Relaxed structures from a DFT study of an interstitial O2 molecule in amorphous In-Ga-Zn oxide (In:Ga:Zn = 2:1:1)

They can include metastable forms and reference structures, such as a clean host or a free molecule. Learned potentials proposed many of the starting structures, and made any amorphous part.

A periodic cell (Ga18In36O101Zn18, net moment 2 μB), relaxed in r2SCAN:
173
Lattice="13.1053 0 0 0 13.1053 0 0 0 13.1053" pbc="T T T"
O 0.402 3.532 0.093
O 4.91 11.366 0.064
O 2.395 1.85 0.249
O 2.311 5.549 0.261
O 10.51 6.796 0.297
In 11.037 4.692 0.438
In 2.828 11.012 0.419
Zn 11.811 11.529 0.415
O 12.41 1.106 0.503
O 8.919 4.371 0.452
O 6.485 0.509 0.56
In 8.552 13.073 0.64
Ga 1.07 0.581 0.661
In 7.981 6.307 0.814
In 4.365 5.587 0.858
Ga 9.001 9.808 0.881
O 7.769 8.402 1.015
In 5.716 2.396 1.074
O 1.863 9.311 1.215
In 1.036 6.921 1.29
O 10.351 12.39 1.508
O 4.904 8.697 1.56
O 12.567 5.551 1.673
O 6.204 5.777 1.894
In 5.435 12.179 2.021
In 11.013 1.309 2.062
O 8.929 1.529 2.079
O 12.668 11.216 2.071
O 4.429 1.236 2.309
In 2.649 2.477 2.282
O 10.935 3.449 2.307
O 1.552 0.317 2.442
O 12.71 8.13 2.404
Ga 0.467 9.716 2.36
O 3.562 11.203 2.433
O 3.905 4.188 2.537
In 10.708 7.618 2.472
O 9.884 9.586 2.489
O 7.038 10.833 2.452
O 6.898 3.061 2.59
In 8.875 3.821 2.592
O 9.227 6.075 2.708
O 2.607 7.026 2.67
O 0.637 2.851 2.827
In 6.583 8.809 2.795
In 3.29 8.983 2.894
In 10.932 11.332 3.295
In 12.588 4.408 3.386
Zn 7.65 1.415 3.586
O 6.324 0.082 3.71
In 5.873 4.49 3.741
Zn 3.104 5.549 3.72
Zn 2.308 12.012 3.706
O 11.612 0.48 3.886
O 1.522 9.892 3.937
In 0.485 1.155 4.138
Zn 7.625 11.657 4.124
Ga 4.677 1.171 4.207
O 4.789 9.112 4.346
O 2.753 2.026 4.417
O 6.963 7.622 4.426
O 7.915 4.535 4.621
O 9.431 11.802 4.643
O 10.36 7.845 4.661
O 4.706 5.806 4.801
In 8.659 6.519 4.814
O 3.928 12.68 4.853
O 8.87 1.845 4.963
O 5.479 2.634 5.022
O 1.726 5.007 5.002
O 11.593 5.049 5.027
O 11.976 10.45 5.024
Zn 10.099 0.438 5.253
Ga 5.158 7.524 5.328
Ga 0.372 9.373 5.325
O 1.137 12.607 5.281
Zn 4.75 10.849 5.372
Ga 2.034 3.256 5.597
O 0.362 7.517 5.583
O 6.637 10.893 5.596
O 0.263 2.642 5.682
Zn 10.374 9.563 5.705
O 3.154 7.721 6.094
Ga 1.85 6.46 6.182
In 11.529 6.838 6.237
In 8.151 3.215 6.321
In 11.981 3.797 6.665
In 2.837 12.855 6.694
O 9.507 6.33 6.787
Zn 4.912 2.554 6.902
O 3.551 10.903 6.858
In 12.853 12.114 6.856
O 11.001 0.133 6.977
O 5.81 7.348 7.007
O 0.755 10.189 6.967
O 2.955 2.929 7.093
Ga 7.532 10.697 7.102
O 10.062 3.264 7.245
O 9.334 10.285 7.154
O 11.243 8.594 7.366
In 2.583 9.184 7.476
O 6.841 2.075 7.559
O 1.131 0.359 7.841
O 4.443 0.63 7.809
O 7.474 4.673 7.848
Zn 6.319 0.271 7.935
O 2.075 5.422 7.857
O 12.282 5.545 7.864
Zn 5.752 5.683 7.854
O 7.786 12.256 8.114
Zn 10.669 1.737 8.17
O 1.009 7.927 8.325
O 4.94 4.016 8.416
Ga 8.911 5.676 8.389
Zn 5.471 8.486 8.497
O 6.976 9.639 8.478
In 9.988 12.022 8.47
O 12.411 2.784 8.635
Ga 3.077 3.971 8.685
In 9.592 8.761 8.734
Ga 0.709 6.227 8.822
In 12.646 9.334 8.788
O 12.074 11.407 8.77
Ga 0.758 1.681 9.057
Zn 6.677 3.281 9.117
O 3.8 9.176 9.139
O 8.31 7.253 9.245
Zn 3.506 0.607 9.539
O 10.008 0.775 9.671
O 2.352 2.435 9.668
O 5.559 6.739 9.675
O 9.705 4.914 9.849
In 11.641 4.351 9.909
O 9.307 10.58 9.911
O 2.491 12.074 9.939
O 11.22 8.331 10.072
Ga 3.63 10.662 10.17
In 7.217 10.861 10.171
O 5.231 11.508 10.299
O 0.137 5.54 10.412
O 0.698 9.863 10.524
O 0.101 0.914 10.587
O 7.689 2.846 10.647
O 3.285 4.692 10.553
O 2.436 7.162 10.593
Ga 8.524 1.226 10.742
Ga 7.101 7.265 10.663
In 0.457 11.944 10.681
Ga 4.108 6.394 10.76
O 7.401 12.906 10.85
O 4.503 1.312 11.035
O 6.714 9.005 11.234
Ga 1.716 8.628 11.408
Zn 8.607 4.357 11.495
Zn 1.587 5.692 11.634
Zn 10.033 11.005 11.605
In 11.461 1.229 11.69
In 3.322 2.859 11.72
O 11.636 12.101 11.71
O 11.211 3.467 11.784
O 3.246 9.695 11.831
O 7.662 6.05 11.857
In 5.572 12.903 11.854
O 0.787 3.489 12.047
In 11.51 8.025 12.062
O 9.481 1.166 12.322
O 4.793 6.943 12.37
O 0.449 7.713 12.463
In 5.274 9.017 12.709
O 8.419 11.16 12.849
O 1.3 12.148 12.765
O 4.812 3.703 12.941
O 10.676 9.71 12.952

A periodic cell (Ga18In36O101Zn18, net moment 2 μB), relaxed in HSE06:
173
Lattice="13.1053 0 0 0 13.1053 0 0 0 13.1053" pbc="T T T"
O 0.42 3.546 0.06
O 4.891 11.389 0.078
O 2.382 1.878 0.27
O 2.331 5.578 0.259
O 10.534 6.805 0.293
O 8.919 4.393 0.435
In 11.026 4.712 0.428
In 2.831 11.014 0.434
Zn 11.778 11.517 0.438
O 12.409 1.119 0.521
O 6.494 0.501 0.565
In 8.562 13.09 0.642
Ga 1.069 0.595 0.687
In 4.384 5.537 0.822
In 7.965 6.309 0.799
Ga 8.998 9.805 0.878
O 7.783 8.391 1.032
In 5.707 2.364 1.087
O 1.856 9.332 1.221
In 1.031 6.914 1.286
O 4.895 8.707 1.548
O 10.345 12.407 1.53
O 12.588 5.519 1.638
O 6.202 5.759 1.867
In 5.435 12.159 2.025
In 11.011 1.314 2.075
O 8.933 1.546 2.074
O 12.647 11.194 2.084
O 4.41 1.238 2.305
In 2.639 2.485 2.303
O 10.916 3.457 2.287
O 12.686 8.12 2.363
Ga 0.455 9.701 2.368
O 3.56 11.202 2.442
O 1.535 0.329 2.466
O 3.897 4.192 2.521
In 10.687 7.633 2.469
O 9.884 9.589 2.479
O 7.01 10.814 2.476
O 6.895 3.068 2.569
In 8.862 3.829 2.55
O 9.226 6.075 2.689
O 2.535 7.062 2.713
In 6.568 8.801 2.78
O 0.638 2.862 2.868
In 3.28 8.986 2.887
In 10.92 11.321 3.301
In 12.557 4.406 3.35
Zn 7.644 1.431 3.588
O 6.318 0.087 3.684
In 5.869 4.479 3.727
Zn 3.108 5.569 3.698
Zn 2.297 12.019 3.711
O 11.617 0.512 3.888
O 1.506 9.884 3.937
Zn 7.605 11.652 4.14
In 0.482 1.166 4.165
Ga 4.669 1.165 4.194
O 4.778 9.097 4.334
O 2.75 2.028 4.421
O 6.974 7.631 4.409
O 7.916 4.528 4.602
O 9.424 11.811 4.623
O 10.352 7.817 4.654
O 4.726 5.821 4.758
In 8.653 6.509 4.791
O 3.923 12.685 4.854
O 8.842 1.816 4.99
O 5.46 2.636 4.994
O 1.77 5.007 5.016
O 11.643 5.038 5.024
O 11.953 10.395 4.989
Zn 10.105 0.432 5.252
Ga 5.173 7.523 5.315
Ga 0.361 9.368 5.325
O 1.123 12.619 5.306
Zn 4.738 10.833 5.373
Ga 2.042 3.26 5.603
O 0.361 7.516 5.62
O 6.621 10.909 5.624
O 0.285 2.63 5.726
Zn 10.381 9.531 5.729
O 3.151 7.718 6.122
Ga 1.86 6.452 6.183
In 11.526 6.824 6.227
In 8.184 3.23 6.313
In 11.998 3.796 6.665
In 2.843 12.851 6.687
O 9.513 6.286 6.751
O 3.506 10.893 6.83
Zn 4.915 2.574 6.887
In 12.877 12.128 6.904
O 11.017 0.114 6.977
O 5.803 7.353 6.997
O 0.728 10.183 6.967
O 2.971 2.948 7.097
Ga 7.53 10.689 7.115
O 10.091 3.238 7.219
O 9.324 10.259 7.168
O 11.232 8.559 7.391
O 6.84 2.1 7.522
In 2.555 9.181 7.476
O 4.447 0.615 7.797
O 7.497 4.68 7.844
Zn 6.341 0.291 7.876
O 1.157 0.357 7.863
O 2.069 5.426 7.868
O 12.281 5.539 7.851
Zn 5.779 5.694 7.861
O 7.796 12.261 8.093
Zn 10.695 1.722 8.167
O 4.946 4.034 8.42
Ga 8.929 5.69 8.376
O 1 7.941 8.375
Zn 5.446 8.491 8.485
O 6.939 9.66 8.491
In 9.98 12.017 8.457
O 12.418 2.785 8.652
Ga 3.084 3.978 8.69
Ga 0.691 6.226 8.808
In 9.613 8.776 8.766
In 12.64 9.341 8.799
O 12.049 11.389 8.76
Ga 0.764 1.68 9.072
Zn 6.693 3.283 9.094
O 3.782 9.207 9.121
O 8.328 7.269 9.234
Zn 3.521 0.602 9.533
O 9.991 0.758 9.647
O 2.357 2.438 9.674
O 5.568 6.755 9.677
O 9.731 4.925 9.828
In 11.652 4.343 9.921
O 9.288 10.591 9.912
O 2.493 12.079 9.969
O 11.224 8.371 10.106
Ga 3.627 10.668 10.179
In 7.204 10.861 10.174
O 5.23 11.495 10.332
O 0.144 5.533 10.403
O 0.703 9.882 10.533
O 0.083 0.9 10.583
O 7.711 2.837 10.622
O 3.298 4.684 10.568
O 2.471 7.177 10.604
Ga 8.528 1.21 10.729
Ga 7.111 7.283 10.652
In 0.48 11.95 10.736
Ga 4.123 6.382 10.759
O 7.395 12.899 10.854
O 4.492 1.286 11.056
O 6.708 9.008 11.253
Ga 1.721 8.635 11.397
Zn 8.604 4.366 11.468
Zn 1.6 5.723 11.626
Zn 10.032 11.016 11.602
In 11.471 1.222 11.715
In 3.336 2.841 11.722
O 11.649 12.102 11.73
O 11.221 3.472 11.792
O 7.682 6.071 11.841
O 3.25 9.697 11.84
In 5.578 12.895 11.866
O 0.775 3.44 12.033
In 11.528 8.042 12.081
O 9.49 1.146 12.303
O 4.817 6.918 12.367
O 0.461 7.72 12.457
In 5.241 8.992 12.695
O 1.327 12.172 12.79
O 4.828 3.663 12.939
O 10.667 9.712 12.947
O 8.433 11.176 12.876

A periodic cell (Ga18In36O101Zn18, charge -1, net moment 1 μB), relaxed in r2SCAN:
173
Lattice="13.1053 0 0 0 13.1053 0 0 0 13.1053" pbc="T T T"
O 0.251 3.728 0.103
O 4.876 11.411 0.125
O 10.546 6.653 0.236
O 2.292 5.663 0.324
O 2.323 1.838 0.377
In 11.172 4.573 0.427
O 6.477 0.527 0.507
O 12.317 0.959 0.533
O 8.985 4.327 0.463
In 2.827 11.028 0.468
Zn 11.909 11.815 0.457
In 8.497 12.994 0.676
Ga 1.029 0.592 0.756
In 7.984 6.25 0.792
Ga 8.927 9.705 0.757
In 4.341 5.571 0.879
O 7.641 8.357 0.944
In 5.688 2.404 1.058
O 1.864 9.344 1.268
In 0.996 6.957 1.381
O 10.272 12.314 1.526
O 4.867 8.675 1.611
O 6.202 5.725 1.878
O 12.437 5.688 1.877
In 10.961 1.256 2.135
O 8.896 1.496 2.073
O 12.604 11.246 2.105
In 5.408 12.202 2.051
O 4.436 1.25 2.345
In 2.642 2.508 2.347
O 10.95 3.398 2.326
In 10.765 7.498 2.43
O 12.697 8.225 2.442
O 9.791 9.448 2.394
Ga 0.469 9.791 2.388
O 7.036 10.848 2.423
O 1.511 0.288 2.529
O 3.559 11.217 2.504
O 6.887 3.048 2.584
In 8.881 3.81 2.565
O 3.888 4.22 2.604
O 9.192 6.054 2.688
O 2.522 7.067 2.811
In 6.585 8.821 2.802
O 0.634 2.84 2.91
In 3.27 8.998 2.957
In 10.823 11.148 3.246
In 12.573 4.381 3.444
Zn 7.64 1.429 3.612
O 6.329 0.074 3.722
In 5.884 4.484 3.758
Zn 3.112 5.585 3.797
Zn 2.321 12.02 3.795
O 11.599 0.488 3.938
O 1.513 9.936 3.979
Zn 7.594 11.644 4.142
In 0.461 1.144 4.206
Ga 4.692 1.192 4.249
O 6.968 7.605 4.41
O 4.79 9.115 4.379
O 2.799 2.042 4.455
O 7.932 4.511 4.63
O 10.383 7.791 4.634
O 9.416 11.748 4.627
O 4.745 5.809 4.846
In 8.669 6.504 4.802
O 3.964 12.706 4.931
O 8.863 1.797 4.999
O 11.938 10.371 4.971
O 5.536 2.623 5.082
O 1.754 4.992 5.088
O 11.562 5.001 5.076
Zn 10.087 0.368 5.271
Ga 0.344 9.346 5.324
Ga 5.19 7.538 5.353
Zn 4.776 10.857 5.423
O 1.181 12.639 5.366
O 0.364 7.491 5.575
O 6.66 10.77 5.58
Ga 2.074 3.243 5.661
Zn 10.366 9.499 5.719
O 0.308 2.615 5.774
O 3.164 7.701 6.138
In 11.54 6.81 6.247
In 8.133 3.18 6.346
Ga 1.837 6.463 6.254
In 11.995 3.774 6.71
O 9.502 6.372 6.792
In 2.916 12.892 6.787
O 3.557 10.91 6.891
In 12.906 12.131 6.914
O 11.056 0.131 6.977
Zn 4.976 2.484 6.994
O 5.839 7.406 7.039
O 0.745 10.177 6.962
O 3.016 2.879 7.142
Ga 7.54 10.784 7.121
O 9.305 10.197 7.159
O 10.055 3.259 7.26
O 11.272 8.576 7.36
In 2.596 9.189 7.488
O 6.86 2.098 7.675
O 7.471 4.711 7.841
O 7.99 12.437 7.805
O 1.184 0.33 7.937
O 2.068 5.394 7.925
O 12.32 5.53 7.876
Zn 5.738 5.722 7.86
O 4.527 0.592 7.977
Zn 10.644 1.723 8.164
O 1.024 7.905 8.279
Zn 6.465 0.32 8.366
Ga 8.904 5.712 8.386
In 9.996 12.015 8.438
O 4.949 4.055 8.457
Zn 5.51 8.55 8.534
O 6.879 9.862 8.552
O 12.398 2.767 8.67
Ga 3.093 3.96 8.73
In 9.605 8.756 8.733
In 12.672 9.327 8.775
O 12.074 11.393 8.784
Ga 0.719 6.24 8.888
Ga 0.738 1.673 9.105
Zn 6.694 3.376 9.17
O 8.254 7.296 9.229
O 3.789 9.16 9.171
Zn 3.468 0.649 9.619
O 10.024 0.772 9.685
O 2.315 2.446 9.696
O 5.518 6.748 9.688
O 9.752 5.009 9.833
In 11.663 4.346 9.935
O 9.288 10.608 9.903
O 11.228 8.367 10.049
O 2.526 12.063 10.042
Ga 3.618 10.613 10.244
In 7.247 10.785 10.409
O 7.162 13.069 10.444
O 13.104 5.717 10.483
O 0.741 9.85 10.507
O 5.243 11.37 10.495
O 0.092 0.886 10.627
O 3.235 4.697 10.581
O 2.368 7.142 10.628
Ga 8.488 1.222 10.696
O 7.737 2.881 10.66
Ga 7.077 7.19 10.68
In 0.486 11.927 10.723
Ga 4.054 6.39 10.768
O 4.336 1.334 11.194
O 6.704 8.913 11.289
Zn 8.767 4.319 11.506
Ga 1.685 8.609 11.477
In 11.399 1.205 11.649
Zn 10.121 10.93 11.58
O 11.005 3.366 11.691
Zn 1.514 5.636 11.69
O 11.655 12.062 11.711
In 3.065 2.89 11.819
O 7.686 5.972 11.84
O 3.229 9.653 11.904
In 5.502 12.933 11.851
O 0.758 3.6 11.988
In 11.49 7.907 12.009
O 9.399 0.971 12.269
O 4.79 6.901 12.372
O 0.409 7.765 12.549
O 8.32 11.128 12.706
In 5.261 8.95 12.761
O 10.501 9.53 12.835
O 1.255 12.144 12.849
O 4.668 3.68 12.988

A periodic cell (Ga18In36O101Zn18, charge -1, net moment 1 μB), relaxed in HSE06:
173
Lattice="13.1053 0 0 0 13.1053 0 0 0 13.1053" pbc="T T T"
O 0.266 3.738 0.066
O 10.588 6.642 0.215
O 4.794 11.57 0.159
O 2.301 5.678 0.323
O 2.312 1.858 0.398
O 8.98 4.345 0.437
In 11.169 4.579 0.409
O 6.511 0.555 0.491
In 2.826 11.03 0.497
Zn 11.912 11.863 0.493
O 12.313 0.956 0.552
Ga 8.904 9.674 0.722
In 8.507 13.008 0.672
Ga 1.03 0.609 0.786
In 7.943 6.237 0.781
In 4.333 5.514 0.865
O 7.615 8.337 0.939
In 5.686 2.383 1.07
O 1.847 9.367 1.278
In 0.993 6.95 1.371
O 4.854 8.737 1.586
O 10.259 12.33 1.551
O 6.182 5.711 1.859
O 12.452 5.667 1.852
O 8.901 1.516 2.071
O 12.564 11.218 2.129
In 5.388 12.204 2.07
In 10.954 1.258 2.152
O 4.427 1.259 2.348
O 10.938 3.404 2.285
In 2.64 2.517 2.364
In 10.751 7.481 2.406
O 12.673 8.209 2.386
O 9.765 9.411 2.357
Ga 0.447 9.775 2.401
O 6.995 10.845 2.449
In 8.872 3.808 2.513
O 3.547 11.206 2.538
O 1.492 0.296 2.555
O 6.886 3.062 2.567
O 3.881 4.22 2.602
O 9.181 6.041 2.656
O 2.494 7.091 2.814
In 6.564 8.83 2.785
O 0.648 2.855 2.942
In 3.256 9.006 2.953
In 10.772 11.078 3.223
In 12.542 4.368 3.406
Zn 7.636 1.448 3.615
O 6.321 0.087 3.707
In 5.882 4.473 3.754
Zn 3.123 5.611 3.781
Zn 2.301 12.023 3.811
O 11.608 0.595 3.962
O 1.489 9.917 3.983
In 0.471 1.166 4.237
Ga 4.684 1.195 4.246
Zn 7.571 11.648 4.161
O 6.986 7.624 4.386
O 4.783 9.098 4.363
O 2.798 2.046 4.461
O 7.929 4.504 4.619
O 10.374 7.75 4.612
O 9.412 11.761 4.587
O 4.769 5.83 4.81
In 8.662 6.49 4.771
O 11.9 10.285 4.912
O 3.961 12.717 4.936
O 8.83 1.765 5.032
O 5.519 2.633 5.063
O 1.805 4.998 5.097
O 11.607 4.981 5.068
Zn 10.1 0.363 5.263
Ga 5.219 7.543 5.337
Ga 0.326 9.336 5.33
Zn 4.764 10.843 5.419
O 1.167 12.652 5.394
O 0.364 7.486 5.617
O 6.646 10.785 5.609
Ga 2.091 3.253 5.667
Zn 10.369 9.451 5.745
O 0.339 2.615 5.816
In 11.533 6.789 6.226
O 3.16 7.708 6.169
In 8.16 3.189 6.343
Ga 1.855 6.457 6.252
In 12.008 3.767 6.706
O 9.509 6.323 6.751
In 2.924 12.883 6.782
O 3.511 10.899 6.858
O 11.068 0.113 6.981
Zn 4.982 2.502 6.986
O 5.837 7.419 7.03
O 0.713 10.176 6.96
In 12.929 12.151 6.968
O 3.035 2.901 7.147
Ga 7.539 10.771 7.139
O 10.079 3.237 7.237
O 9.297 10.173 7.17
O 11.262 8.535 7.379
In 2.569 9.19 7.497
O 6.86 2.112 7.653
O 7.492 4.714 7.841
O 7.997 12.425 7.806
O 2.061 5.404 7.929
O 12.315 5.522 7.854
Zn 5.768 5.735 7.862
O 1.215 0.326 7.965
O 4.524 0.578 7.968
Zn 10.665 1.709 8.16
Zn 6.479 0.333 8.341
O 1.018 7.928 8.341
Ga 8.933 5.71 8.367
In 9.99 12.012 8.435
O 4.954 4.079 8.463
Zn 5.489 8.562 8.523
O 6.857 9.879 8.573
O 12.403 2.765 8.683
Ga 3.099 3.969 8.732
In 9.626 8.771 8.76
In 12.664 9.337 8.785
O 12.043 11.374 8.771
Ga 0.689 6.238 8.856
Ga 0.74 1.673 9.12
Zn 6.702 3.378 9.156
O 8.289 7.298 9.215
O 3.78 9.21 9.159
Zn 3.467 0.658 9.611
O 10.02 0.764 9.676
O 2.311 2.454 9.696
O 5.532 6.764 9.688
O 9.779 5 9.812
In 11.678 4.331 9.949
O 9.276 10.618 9.909
O 11.239 8.395 10.07
O 2.543 12.073 10.095
Ga 3.635 10.626 10.276
In 7.244 10.788 10.423
O 7.158 13.074 10.445
O 0.01 5.704 10.461
O 0.752 9.871 10.522
O 0.08 0.867 10.623
O 7.754 2.876 10.642
O 3.243 4.688 10.587
O 2.418 7.157 10.648
O 5.261 11.357 10.568
Ga 8.493 1.215 10.69
Ga 7.102 7.202 10.655
Ga 4.076 6.365 10.762
In 0.521 11.931 10.796
O 4.336 1.351 11.181
O 6.706 8.905 11.299
Zn 8.759 4.331 11.482
Ga 1.704 8.618 11.466
Zn 10.133 10.931 11.582
In 11.406 1.197 11.659
O 11.031 3.357 11.697
Zn 1.53 5.662 11.677
O 11.67 12.057 11.735
In 3.064 2.878 11.822
O 7.702 5.993 11.825
O 3.254 9.651 11.928
In 5.503 12.971 11.856
O 0.769 3.578 11.98
In 11.516 7.913 12.015
O 9.413 0.956 12.256
O 4.813 6.837 12.374
O 0.43 7.763 12.532
In 5.246 8.858 12.738
O 8.322 11.133 12.724
O 10.46 9.493 12.801
O 1.257 12.157 12.892
O 4.667 3.641 12.996

A periodic cell (Ga18In36O101Zn18, charge -2), relaxed in r2SCAN:
173
Lattice="13.1053 0 0 0 13.1053 0 0 0 13.1053" pbc="T T T"
O 4.937 11.342 0.166
O 2.128 2.101 0.252
O 2.279 5.528 0.332
Zn 11.649 11.438 0.408
O 6.469 0.512 0.538
O 12.332 0.999 0.507
O 9.026 4.338 0.498
In 11.138 4.664 0.485
O 10.316 6.875 0.514
In 2.886 11.016 0.512
In 8.488 12.956 0.628
Ga 1.02 0.645 0.694
In 8.061 6.294 0.85
Ga 8.883 9.785 0.772
In 4.367 5.575 0.883
O 7.616 8.4 0.981
In 5.776 2.406 1.095
In 0.923 6.903 1.287
O 1.91 9.396 1.331
O 10.241 12.285 1.502
O 4.865 8.649 1.655
O 6.229 5.747 1.897
In 10.95 1.247 2.047
O 8.878 1.465 2.014
O 12.425 5.653 1.954
O 12.578 11.217 2.058
In 5.441 12.191 2.082
O 4.424 1.286 2.315
In 2.641 2.55 2.274
O 1.568 0.327 2.45
O 10.95 3.377 2.372
O 9.773 9.526 2.419
Ga 0.455 9.77 2.38
In 10.71 7.56 2.547
O 12.682 8.205 2.451
O 7.027 10.845 2.526
O 6.924 3.072 2.64
O 3.914 4.227 2.59
O 3.599 11.236 2.551
In 8.912 3.814 2.659
O 2.463 7.056 2.732
O 0.627 2.854 2.811
O 9.169 6.01 2.831
In 6.573 8.821 2.857
In 3.25 8.971 2.98
In 10.835 11.226 3.289
In 12.579 4.348 3.515
Zn 7.671 1.384 3.576
Zn 3.086 5.597 3.722
O 6.303 0.107 3.757
In 5.873 4.515 3.78
Zn 2.32 12.038 3.785
O 11.617 0.462 3.853
O 1.497 9.949 3.985
In 0.475 1.158 4.125
Ga 4.649 1.217 4.236
Zn 7.577 11.653 4.23
O 2.765 2.063 4.402
O 4.776 9.124 4.389
O 6.962 7.632 4.484
O 9.403 11.877 4.622
O 7.833 4.554 4.743
O 10.37 7.8 4.706
O 4.688 5.858 4.811
O 8.927 1.948 4.872
In 8.642 6.502 4.901
O 1.738 4.994 5.025
O 11.941 10.395 5.025
O 3.936 12.73 4.954
O 5.47 2.646 5.089
O 11.56 5.012 5.128
Zn 10.119 0.497 5.216
Ga 0.363 9.355 5.337
O 1.154 12.658 5.336
Ga 5.16 7.556 5.387
Zn 4.724 10.858 5.428
Ga 2.059 3.248 5.633
O 0.369 7.506 5.618
O 6.607 10.757 5.63
O 0.263 2.675 5.653
Zn 10.397 9.479 5.763
O 3.143 7.78 6.092
Ga 1.889 6.467 6.177
In 11.558 6.797 6.309
In 8.124 3.181 6.354
In 11.998 3.775 6.758
In 2.895 12.879 6.813
O 11.052 0.191 6.916
O 9.521 6.338 6.855
O 3.535 10.895 6.925
In 12.875 12.13 6.885
Zn 4.958 2.461 6.99
O 0.75 10.152 6.992
O 2.93 2.832 7.145
O 5.799 7.385 7.076
O 9.267 10.177 7.113
O 10.043 3.244 7.227
Ga 7.491 10.737 7.169
O 11.236 8.528 7.462
In 2.578 9.162 7.555
O 6.89 2.077 7.667
O 7.952 12.431 7.722
O 2.267 5.463 7.796
O 1.171 0.3 7.947
O 4.555 0.593 7.947
O 7.479 4.707 7.905
O 12.367 5.542 7.91
Zn 5.744 5.694 7.897
Zn 10.653 1.745 8.185
In 9.947 12.055 8.324
Zn 6.479 0.311 8.387
O 4.956 3.989 8.394
Ga 8.979 5.614 8.447
O 1.009 7.844 8.407
O 12.398 2.696 8.629
Zn 5.56 8.528 8.596
O 7.003 9.766 8.645
Ga 3.097 3.951 8.723
In 9.526 8.793 8.742
O 11.96 11.355 8.669
In 12.679 9.329 8.786
Ga 0.861 6.089 8.853
Ga 0.786 1.693 9.102
Zn 6.711 3.342 9.176
O 3.817 9.099 9.203
O 8.381 7.202 9.34
Zn 3.562 0.652 9.615
O 10.022 0.748 9.658
O 2.421 2.38 9.71
O 5.534 6.726 9.724
O 9.791 4.748 9.82
O 9.28 10.697 9.849
O 2.666 12.06 10.002
In 11.787 4.296 10.083
O 0.75 4.71 10.056
O 11.156 8.78 10.248
Ga 3.679 10.563 10.277
O 0.879 9.918 10.394
O 7.174 13.051 10.422
O 5.326 11.271 10.539
O 0.165 0.905 10.635
O 3.443 4.649 10.567
In 7.351 10.743 10.58
Ga 8.506 1.197 10.683
O 7.706 2.84 10.706
Ga 7.105 7.123 10.714
Ga 4.04 6.411 10.806
O 2.287 7.054 10.752
In 0.7 11.985 10.8
Zn 10.721 10.588 11.063
O 4.438 1.268 11.221
O 11.916 6.122 11.264
O 6.755 8.837 11.326
Zn 8.761 4.283 11.53
Ga 1.672 8.633 11.473
In 11.44 1.12 11.656
Zn 1.5 5.411 11.7
O 11.844 11.986 11.693
In 3.275 2.88 11.774
O 11.183 3.248 11.816
O 7.696 5.923 11.899
O 3.244 9.641 11.921
In 5.569 12.848 11.88
O 9.425 0.91 12.241
In 11.432 7.949 12.207
O 12.688 5.552 12.403
O 4.774 6.926 12.406
O 0.374 8.141 12.678
In 5.348 8.955 12.828
O 8.038 11.099 12.78
O 1.489 12.263 12.803
O 10.511 9.753 12.864
O 4.777 3.68 13.013
